Relaxed crystal structures

LiNi2TiO6 (R3), relaxed in r2SCAN:
{"group": "R3", "cell": {"a": 4.912, "c": 13.374}, "sites": [["Ni", "3a", 0, 0, 0.35], ["Ni", "3a", 0, 0, 0.8411], ["Li", "3a", 0, 0, 0.6338], ["Ti", "3a", 0, 0, 0.1465], ["O", "9b", 0.3201, 0.0365, 0.246], ["O", "9b", 0.6973, 1.0109, 0.7549]]}

LiNiO2 (P2/c), relaxed in PBE+U:
{"group": "P2/c", "cell": {"a": 5.059, "b": 5.875, "c": 5.046, "beta": 109.41}, "sites": [["Ni", "2e", 0, 0.1225, 0.25], ["Ni", "2e", 0, 0.6225, 0.25], ["Li", "2f", 0.5, 0.3713, 0.25], ["Li", "2f", 0.5, 0.8742, 0.25], ["O", "4g", 0.2344, 0.142, 0.98], ["O", "4g", 0.2212, 0.6126, -0.0002]]}

Li2Ni4TiO8 (P-1), relaxed in r2SCAN:
{"group": "P-1", "cell": {"a": 5.849, "b": 5.737, "c": 5.818, "alpha": 60.94, "beta": 59.93, "gamma": 60.09}, "sites": [["Ni", "1a", 0, 0, 0], ["Ni", "1d", 0.5, 0, 0], ["Ni", "1b", 0, 0, 0.5], ["Ni", "1e", 0.5, 0.5, 0], ["Ti", "1c", 0, 0.5, 0], ["Li", "1g", 0, 0.5, 0.5], ["Li", "1f", 0.5, 0, 0.5], ["O", "2i", 0.2348, 0.2649, 0.2378], ["O", "2i", 0.7748, 0.2399, 0.2246], ["O", "2i", 0.2297, 0.7809, 0.2194], ["O", "2i", 0.2233, 0.2354, 0.7812]]}
